Relaxed surfaces of SrPd5Sn3 (Cmcm)

Miller indices refer to the conventional cell with roughly a = 4.2 Å, b = 13.9 Å, c = 13.5 Å. A slab's termination, or an adsorbate's site, needn't be the most stable one. Unless it was free, the lattice is the bulk crystal's, which may come from another functional.

A (135) slab (60 Pd, 36 Sn and 12 Sr atoms), relaxed in r2SCAN+rVV10 with the first 42 atoms held:
108
Lattice="9.2289 0 0 4.5368 20.2821 0 0 0 27.3231" pbc="T T F"
Pd 8.231 3.775 11.426
Sn 6.603 13.181 11.566
Pd 11.068 15.213 11.587
Sn 7.573 1.15 11.725
Sn 2.62 7.066 11.732
Pd 4.593 19.383 11.718
Pd 0.969 1.824 11.881
Sn 3.595 2.498 12.038
Pd 1.883 4.547 12.045
Sn 3.856 16.864 12.031
Pd 4.636 8.717 12.175
Sn 9.102 10.749 12.197
Pd 7.474 20.155 12.336
Sr 7.576 16.427 12.411
Pd 11.196 12.4 12.747
Pd 6.476 10.811 12.886
Pd 10.984 9.223 13.024
Pd 5.478 1.468 13.435
Sr 5.376 5.196 13.36
Sn 3.85 10.874 13.575
Pd 8.315 12.906 13.596
Sn 9.096 4.759 13.741
Pd 11.068 17.076 13.727
Sn 9.356 19.125 13.733
Pd 11.982 19.799 13.89
Sn 0.842 0.191 14.047
Sn 10.332 14.557 14.04
Pd 8.359 2.24 14.054
Pd 1.883 6.41 14.184
Sn 6.348 8.442 14.205
Pd 4.721 17.847 14.345
Sr 4.823 14.12 14.42
Pd 8.443 10.092 14.756
Pd 3.723 8.504 14.895
Pd 8.231 6.916 15.033
Sr 2.622 2.889 15.369
Pd 7.262 19.443 15.444
Sn 10.326 8.567 15.584
Pd 5.562 10.599 15.605
Sn 6.342 2.452 15.75
Pd 8.315 14.769 15.736
Sn 6.603 16.818 15.742
Sn 4.057 5.749 7.623
Sn 9.246 7.079 7.74
Pd 5.932 3.902 7.85
Sn 4.857 1.524 8.051
Sn 8.594 11.853 8.051
Pd 10.604 13.435 8.079
Sn 5.187 15.446 8.092
Pd 6.619 6.887 8.299
Pd 8.099 9.274 8.381
Pd 8.463 4.777 8.644
Sr 8.779 0.766 8.669
Pd 11.968 15.67 9.046
Pd 7.135 13.882 9.057
Pd 1.824 6.085 9.303
Sn 9.364 15.397 9.342
Pd 7.157 16.685 9.392
Sr 11.218 9.7 9.466
Pd 4.5 17.67 9.534
Sn 5.629 9.203 9.618
Pd 2.865 1.347 9.719
Sn 1.19 3.487 9.653
Pd 3.761 4.08 9.805
Pd 4.462 6.903 9.99
Sn 6.682 19.152 9.983
Sn 6.304 4.98 10.178
Pd 7.349 11.071 10.224
Sn 12.038 13.112 10.212
Pd 5.767 2.3 10.376
Sr 10.376 18.617 10.461
Pd 4.844 14.833 10.702
Pd 9.289 13.076 10.771
Pd 4.542 11.362 10.962
Sr 8.324 7.447 11.343
Sn 7.469 12.294 15.97
Pd 9.244 17.459 15.99
Sn 11.9 18.125 16.04
Pd 10.111 20.168 16.083
Pd 8.418 4.035 16.208
Sn 3.636 6.197 16.197
Sr 11.053 11.958 16.313
Pd 11.213 15.495 16.449
Pd 10.242 6.011 16.725
Pd 5.754 7.762 16.755
Pd 5.504 4.638 16.995
Sr 8.965 0.826 17.274
Pd 4.501 16.993 17.4
Sn 7.622 6.176 17.725
Pd 5.373 12.397 17.68
Pd 6.397 15.022 17.748
Sn 3.339 0.145 17.783
Pd 2.477 8.128 17.763
Sn 4.373 9.88 17.843
Sr 8.059 9.588 18.081
Sn 3.862 14.515 18.091
Pd 7.284 17.845 18.057
Pd 5.529 1.663 18.17
Sn 8.927 15.668 18.237
Pd 8.179 12.975 18.306
Pd 2.806 2.556 18.535
Pd 3.022 5.396 18.61
Pd 7.407 3.613 18.731
Sn 9.955 4.064 18.669
Pd 10.696 13.829 18.683
Sr 10.387 18.626 18.908
Pd 9.736 6.691 19.234
Sn 4.904 3.839 19.54

A (132) slab (40 Pd, 24 Sn and 8 Sr atoms), relaxed in r2SCAN+rVV10 with the first 30 atoms held:
72
Lattice="9.2289 0 0 -3.7226 14.6567 0 0 0 26.1741" pbc="T T F"
Sn 3.595 1.879 11.095
Sn 4.825 6.108 11.209
Pd 2.809 4.421 11.484
Sn 6.348 10.227 11.563
Pd 0.969 2.22 11.697
Sr -0.684 5.867 11.735
Pd 3.723 9.548 11.697
Sr -1.1 13.23 11.659
Sn 1.097 8.869 11.831
Pd 8.359 0.018 11.911
Sn 2.62 12.988 12.185
Sn 7.573 2.56 12.3
Pd 5.478 0.829 12.476
Pd 2.809 6.999 12.668
Pd 5.69 7.956 12.914
Pd -0.998 9.863 13.26
Pd 1.883 10.82 13.506
Pd 2.937 2.333 13.698
Sn 0.842 0.602 13.874
Sn 2.072 4.831 13.989
Pd 0.056 3.144 14.263
Sn 3.595 8.95 14.343
Sr 5.376 11.953 14.439
Pd 7.445 0.943 14.477
Sr 5.792 4.589 14.515
Pd 0.969 8.271 14.477
Sn -1.656 7.592 14.611
Pd 1.883 13.398 14.691
Sn -0.133 11.711 14.965
Sn 4.819 1.283 15.08
Pd 4.768 12.537 7.938
Sn 6.19 3.219 8.174
Sn -1.781 7.432 8.501
Pd -1.7 13.238 8.462
Sn -0.102 11.258 8.649
Pd -1.037 4.937 8.701
Pd 5.476 5.704 8.734
Sn 3.757 10.317 8.925
Pd 6.512 10.684 8.916
Pd 3.688 3.578 8.967
Pd 2.185 1.209 9.052
Sr 2.311 7.003 9.135
Sr 1.911 14.378 9.058
Sn 1.102 3.681 9.364
Sn 5.48 14.505 9.464
Pd 8.086 2.232 9.716
Pd 5.388 8.322 9.869
Pd -0.782 9.174 10.148
Pd 1.721 11.128 10.473
Pd 4.688 12.131 10.722
Pd 5.717 3.627 10.874
Pd -1.025 14.192 15.301
Pd 0.004 5.688 15.453
Pd 2.971 6.691 15.701
Pd 5.474 8.645 16.026
Pd -0.696 9.497 16.305
Pd 0.328 0.931 16.458
Sn -0.788 3.314 16.71
Sn 3.59 14.138 16.81
Sr 2.381 10.817 17.039
Pd 6.229 1.954 17.123
Sr 2.781 3.442 17.116
Sn 0.935 7.503 17.249
Pd 1.004 14.241 17.207
Pd 7.409 7.135 17.258
Pd -0.784 12.115 17.44
Sn 4.794 6.561 17.525
Pd 5.729 12.883 17.473
Pd 6.392 4.582 17.712
Sn 6.473 10.387 17.673
Sn -1.498 14.6 18
Pd -0.076 5.282 18.236
